Relaxed structures: P-6m2 NbN(10-10) on Fm-3m TiC(100)

9 cells of NbN(10-10) on 8 of TiC(100), with [1-210] along [001]; the film is strained by +0.4% and −2.2% in the plane and +0.6% along its normal. The learned potential PET-MAD placed the film on the substrate, for up to three pairs of terminations. DFT then relaxed up to 6 Å on each side of the interface, with the rest of the substrate held and the rest of the film rigid, and the same atoms of each slab alone.

The strained slab of P-6m2 NbN(10-10) alone (45 N and 45 Nb atoms), relaxed in r2SCAN+rVV10:
90
Lattice="6.1178 6.1178 0 -6.1178 6.1178 0 0 0 24" pbc="T T F"
N -0.499 0.505 6.522
N -2.538 2.544 6.521
N 1.541 2.545 6.521
N -4.577 4.584 6.521
N -0.499 4.584 6.521
N 3.58 4.584 6.521
N -2.538 6.623 6.521
N 1.541 6.623 6.521
N -0.498 8.662 6.521
Nb -0.499 2.545 7.14
Nb -2.538 4.584 7.14
Nb 1.541 4.585 7.14
Nb -4.577 6.624 7.14
Nb -0.499 6.624 7.14
Nb 3.58 6.624 7.14
Nb -2.538 8.663 7.14
Nb 1.541 8.663 7.14
Nb -0.499 10.702 7.14
N 0.521 1.525 8.906
N -1.518 3.564 8.906
N 2.561 3.564 8.906
N -3.557 5.604 8.906
N 0.521 5.603 8.906
N 4.6 5.604 8.906
N -1.518 7.643 8.906
N 2.561 7.643 8.906
N 0.521 9.682 8.906
Nb -1.518 1.525 9.762
Nb -3.557 3.564 9.762
Nb 0.521 3.564 9.762
Nb -5.596 5.603 9.762
Nb -1.518 5.603 9.762
Nb 2.561 5.603 9.762
Nb -3.557 7.643 9.762
Nb 0.521 7.643 9.762
Nb -1.518 9.682 9.762
N -0.497 0.506 11.483
N -2.536 2.545 11.483
N 1.542 2.545 11.483
N -4.575 4.585 11.483
N -0.497 4.585 11.483
N 3.582 4.585 11.483
N -2.536 6.624 11.483
N 1.542 6.624 11.483
N -0.497 8.663 11.483
Nb -0.5 2.544 12.344
Nb -2.539 4.583 12.344
Nb 1.54 4.583 12.344
Nb -4.578 6.623 12.344
Nb -0.5 6.623 12.344
Nb 3.579 6.623 12.344
Nb -2.539 8.662 12.344
Nb 1.54 8.662 12.344
Nb -0.5 10.701 12.344
N 0.52 1.525 14.052
N -1.519 3.564 14.052
N 2.559 3.564 14.052
N -3.559 5.603 14.052
N 0.52 5.603 14.052
N 4.598 5.603 14.052
N -1.519 7.643 14.052
N 2.559 7.643 14.052
N 0.52 9.682 14.052
Nb -1.52 1.524 14.92
Nb -3.559 3.563 14.92
Nb 0.519 3.563 14.92
Nb -5.598 5.603 14.92
Nb -1.52 5.603 14.92
Nb 2.559 5.603 14.92
Nb -3.559 7.642 14.92
Nb 0.52 7.642 14.92
Nb -1.52 9.681 14.92
N -0.5 0.506 16.601
N -2.539 2.545 16.601
N 1.539 2.545 16.601
N -4.578 4.584 16.601
N -0.5 4.584 16.601
N 3.579 4.584 16.601
N -2.539 6.623 16.601
N 1.539 6.623 16.601
N -0.5 8.663 16.601
Nb -0.499 2.548 17.475
Nb -2.539 4.587 17.475
Nb 1.54 4.587 17.475
Nb -4.578 6.627 17.475
Nb -0.499 6.627 17.475
Nb 3.579 6.627 17.475
Nb -2.538 8.666 17.475
Nb 1.54 8.666 17.475
Nb -0.499 10.705 17.475
